Relaxed surfaces of NiReP (P-62m)

Miller indices refer to the conventional cell with roughly a = 5.8 Å, c = 3.7 Å. A slab's termination, or an adsorbate's site, needn't be the most stable one. Unless it was free, the lattice is the bulk crystal's, which may come from another functional.

A (11-21) slab (12 Ni, 12 P and 12 Re atoms), relaxed in RPBE with the first 18 atoms held:
36
Lattice="6.9294 0 0 -0.4081 6.9173 0 0 0 22.5744" pbc="T T F"
Ni 1.413 1.499 9.586
P 3.057 3.242 9.561
Re 6.102 6.473 9.965
Ni 5.325 3.771 10.124
Ni 3.451 5.538 10.124
Re 4.065 1.282 10.51
Re 1.04 4.133 10.51
P 6.521 2.017 10.712
P 1.63 6.629 10.712
Ni 3.451 3.66 11.887
P 5.094 5.404 11.863
Re 1.619 1.717 12.267
Ni 5.897 0.782 12.425
Ni 0.433 5.932 12.425
Re 6.102 3.443 12.811
Re 3.078 6.295 12.811
P 4.075 1.873 13.013
P 1.63 4.179 13.013
P 1.04 1.103 7.312
Ni 6.012 6.378 7.384
Ni 3.292 1.696 7.76
Ni 1.499 3.386 7.76
Re 4.07 4.317 7.855
P 6.547 4.408 8.142
P 4.015 6.795 8.142
Re 5.916 1.973 8.32
Re 1.621 6.022 8.32
P 0.603 0.64 14.311
Ni 5.501 5.835 14.402
Re 3.641 3.862 14.479
Ni 2.808 1.188 14.747
Ni 1.021 2.873 14.747
Re 5.425 1.654 14.882
Re 1.331 5.513 14.882
P 6.072 3.889 15.377
P 3.525 6.29 15.377

A (11-21) slab (12 Ni, 12 P and 12 Re atoms), relaxed in RPBE with the first 20 atoms held:
36
Lattice="6.9294 0 0 -0.4081 6.9173 0 0 0 22.5744" pbc="T T F"
P 6.072 3.889 5.948
P 3.525 6.29 5.948
Re 5.425 1.654 6.442
Re 1.331 5.513 6.442
Ni 2.808 1.188 6.577
Ni 1.021 2.873 6.577
Re 3.641 3.862 6.846
Ni 5.501 5.835 6.923
P 0.603 0.64 7.014
P 4.075 1.873 8.311
P 1.63 4.179 8.311
Re 6.102 3.443 8.513
Re 3.078 6.295 8.513
Ni 5.897 0.782 8.899
Ni 0.433 5.932 8.899
Re 1.619 1.717 9.058
Ni 3.451 3.66 9.437
P 5.094 5.404 9.462
P 6.521 2.017 10.613
P 1.63 6.629 10.613
Re 4.059 1.283 10.733
Re 1.042 4.128 10.733
Ni 5.384 3.856 11.213
Ni 3.533 5.601 11.213
Re 6.113 6.484 11.286
Ni 1.424 1.511 11.71
P 3.011 3.194 11.711
Re 5.883 1.943 12.967
Re 1.593 5.988 12.967
P 6.506 4.366 13.211
P 3.976 6.752 13.211
Re 4.02 4.264 13.435
Ni 3.267 1.665 13.541
Ni 1.47 3.359 13.541
Ni 5.988 6.352 13.891
P 1.011 1.072 13.968

A (11-21) slab with N added as an adsorbate (1 N, 12 Ni, 12 P and 12 Re atoms), relaxed in RPBE with the first 20 atoms held:
37
Lattice="6.9294 0 0 -0.4081 6.9173 0 0 0 22.5744" pbc="T T F"
P 6.072 3.889 5.948
P 3.525 6.29 5.948
Re 5.425 1.654 6.442
Re 1.331 5.513 6.442
Ni 2.808 1.188 6.577
Ni 1.021 2.873 6.577
Re 3.641 3.862 6.846
Ni 5.501 5.835 6.923
P 0.603 0.64 7.014
P 4.075 1.873 8.311
P 1.63 4.179 8.311
Re 6.102 3.443 8.513
Re 3.078 6.295 8.513
Ni 5.897 0.782 8.899
Ni 0.433 5.932 8.899
Re 1.619 1.717 9.058
Ni 3.451 3.66 9.437
P 5.094 5.404 9.462
P 6.521 2.017 10.613
P 1.63 6.629 10.613
Re 4.06 1.291 10.743
Re 1.051 4.132 10.737
Ni 5.375 3.814 11.208
Ni 3.537 5.6 11.203
Re 6.105 6.487 11.304
Ni 1.407 1.51 11.727
P 3.005 3.208 11.715
P 6.612 4.44 13.032
Re 1.599 6.016 12.957
Re 5.838 1.88 13.071
P 3.965 6.587 13.233
Ni 1.439 3.303 13.521
Re 4.117 4.111 13.524
Ni 3.272 1.532 13.663
Ni 5.987 6.304 13.936
P 0.993 1.045 14.002
N 4.625 2.617 14.54

A (11-21) slab with N added as an adsorbate (1 N, 12 Ni, 12 P and 12 Re atoms), relaxed in RPBE with the first 20 atoms held:
37
Lattice="6.9294 0 0 -0.4081 6.9173 0 0 0 22.5744" pbc="T T F"
P 6.072 3.889 5.948
P 3.525 6.29 5.948
Re 5.425 1.654 6.442
Re 1.331 5.513 6.442
Ni 2.808 1.188 6.577
Ni 1.021 2.873 6.577
Re 3.641 3.862 6.846
Ni 5.501 5.835 6.923
P 0.603 0.64 7.014
P 4.075 1.873 8.311
P 1.63 4.179 8.311
Re 6.102 3.443 8.513
Re 3.078 6.295 8.513
Ni 5.897 0.782 8.899
Ni 0.433 5.932 8.899
Re 1.619 1.717 9.058
Ni 3.451 3.66 9.437
P 5.094 5.404 9.462
P 6.521 2.017 10.613
P 1.63 6.629 10.613
Re 4.047 1.286 10.746
Re 1.045 4.116 10.746
Ni 5.386 3.851 11.21
Ni 3.527 5.603 11.21
Re 6.118 6.489 11.285
Ni 1.452 1.54 11.74
P 3.045 3.23 11.697
Re 5.899 1.909 12.941
Re 1.559 6.001 12.941
P 6.526 4.355 13.157
P 3.963 6.771 13.157
Re 3.989 4.231 13.568
Ni 3.216 1.622 13.749
Ni 1.43 3.305 13.749
Ni 5.923 6.283 13.899
P 0.933 0.99 13.957
N 3.111 3.3 14.839

A (11-21) slab with O added as an adsorbate (12 Ni, 1 O, 12 P and 12 Re atoms), relaxed in RPBE with the first 20 atoms held:
37
Lattice="6.9294 0 0 -0.4081 6.9173 0 0 0 22.5744" pbc="T T F"
P 1.04 1.103 6.062
Ni 6.012 6.378 6.134
Ni 3.292 1.696 6.51
Ni 1.499 3.386 6.51
Re 4.07 4.317 6.605
P 6.547 4.408 6.892
P 4.015 6.795 6.892
Re 5.916 1.973 7.07
Re 1.621 6.022 7.07
Ni 1.413 1.499 8.336
P 3.057 3.242 8.311
Re 6.102 6.473 8.715
Ni 5.325 3.771 8.874
Ni 3.451 5.538 8.874
Re 4.065 1.282 9.26
Re 1.04 4.133 9.26
P 6.521 2.017 9.462
P 1.63 6.629 9.462
Ni 3.451 3.66 10.637
P 5.094 5.404 10.613
Re 1.6 1.702 11.022
Ni 5.924 0.733 11.138
Ni 0.444 5.945 11.239
Re 6.113 3.454 11.528
Re 3.1 6.315 11.538
P 3.95 1.823 11.709
P 1.57 4.134 11.717
P 0.605 0.633 13.061
Ni 5.6 5.798 13.101
Re 3.555 3.978 13.232
Ni 2.732 1.18 13.505
Re 5.357 1.594 13.514
Ni 0.944 2.968 13.488
P 5.876 3.801 14.102
Re 1.33 5.565 14.108
P 3.61 6.342 14.051
O 1.042 5.632 15.785

A (11-21) slab with O added as an adsorbate (12 Ni, 1 O, 12 P and 12 Re atoms), relaxed in RPBE with the first 20 atoms held:
37
Lattice="6.9294 0 0 -0.4081 6.9173 0 0 0 22.5744" pbc="T T F"
P 6.072 3.889 5.948
P 3.525 6.29 5.948
Re 5.425 1.654 6.442
Re 1.331 5.513 6.442
Ni 2.808 1.188 6.577
Ni 1.021 2.873 6.577
Re 3.641 3.862 6.846
Ni 5.501 5.835 6.923
P 0.603 0.64 7.014
P 4.075 1.873 8.311
P 1.63 4.179 8.311
Re 6.102 3.443 8.513
Re 3.078 6.295 8.513
Ni 5.897 0.782 8.899
Ni 0.433 5.932 8.899
Re 1.619 1.717 9.058
Ni 3.451 3.66 9.437
P 5.094 5.404 9.462
P 6.521 2.017 10.613
P 1.63 6.629 10.613
Re 4.051 1.275 10.733
Re 1.053 4.133 10.752
Ni 5.383 3.861 11.206
Ni 3.496 5.583 11.214
Re 6.125 6.478 11.306
Ni 1.414 1.497 11.737
P 3.025 3.175 11.698
Re 5.87 1.945 12.957
Re 1.525 5.947 13.038
P 4.008 6.836 13.052
P 6.297 4.337 13.265
Ni 3.188 1.628 13.534
Re 3.908 4.28 13.491
Ni 1.297 3.348 13.644
Ni 5.945 6.361 13.927
P 0.966 1.06 13.997
O 2.301 4.779 14.559

A (11-21) slab with O added as an adsorbate (12 Ni, 1 O, 12 P and 12 Re atoms), relaxed in RPBE with the first 20 atoms held:
37
Lattice="6.9294 0 0 -0.4081 6.9173 0 0 0 22.5744" pbc="T T F"
P 6.072 3.889 5.948
P 3.525 6.29 5.948
Re 5.425 1.654 6.442
Re 1.331 5.513 6.442
Ni 2.808 1.188 6.577
Ni 1.021 2.873 6.577
Re 3.641 3.862 6.846
Ni 5.501 5.835 6.923
P 0.603 0.64 7.014
P 4.075 1.873 8.311
P 1.63 4.179 8.311
Re 6.102 3.443 8.513
Re 3.078 6.295 8.513
Ni 5.897 0.782 8.899
Ni 0.433 5.932 8.899
Re 1.619 1.717 9.058
Ni 3.451 3.66 9.437
P 5.094 5.404 9.462
P 6.521 2.017 10.613
P 1.63 6.629 10.613
Re 4.049 1.287 10.756
Re 1.046 4.118 10.756
Ni 5.349 3.848 11.233
Ni 3.526 5.566 11.233
Re 6.11 6.481 11.295
Ni 1.427 1.514 11.699
P 3.058 3.243 11.801
Re 5.899 1.929 12.939
Re 1.578 6.002 12.939
P 6.508 4.405 13.111
P 4.014 6.756 13.111
Ni 3.238 1.596 13.476
Ni 1.402 3.326 13.476
Re 4.049 4.296 13.798
Ni 5.979 6.342 13.926
P 0.999 1.06 13.959
O 3.774 4.003 15.466

A (11-21) slab (12 Ni, 12 P and 12 Re atoms), relaxed in RPBE with the first 20 atoms held:
36
Lattice="6.9294 0 0 -0.4081 6.9173 0 0 0 22.5744" pbc="T T F"
P 1.04 1.103 6.062
Ni 6.012 6.378 6.134
Ni 3.292 1.696 6.51
Ni 1.499 3.386 6.51
Re 4.07 4.317 6.605
P 6.547 4.408 6.892
P 4.015 6.795 6.892
Re 5.916 1.973 7.07
Re 1.621 6.022 7.07
Ni 1.413 1.499 8.336
P 3.057 3.242 8.311
Re 6.102 6.473 8.715
Ni 5.325 3.771 8.874
Ni 3.451 5.538 8.874
Re 4.065 1.282 9.26
Re 1.04 4.133 9.26
P 6.521 2.017 9.462
P 1.63 6.629 9.462
Ni 3.451 3.66 10.637
P 5.094 5.404 10.613
Re 1.598 1.69 11.026
Ni 5.914 0.755 11.161
Ni 0.409 5.947 11.162
Re 6.139 3.468 11.559
Re 3.105 6.327 11.565
P 3.973 1.808 11.726
P 1.572 4.067 11.725
P 0.574 0.604 13.066
Ni 5.48 5.798 13.144
Re 3.607 3.815 13.204
Ni 2.766 1.147 13.544
Ni 0.988 2.826 13.541
Re 5.375 1.625 13.574
Re 1.321 5.459 13.574
P 6.03 3.848 14.125
P 3.504 6.243 14.122
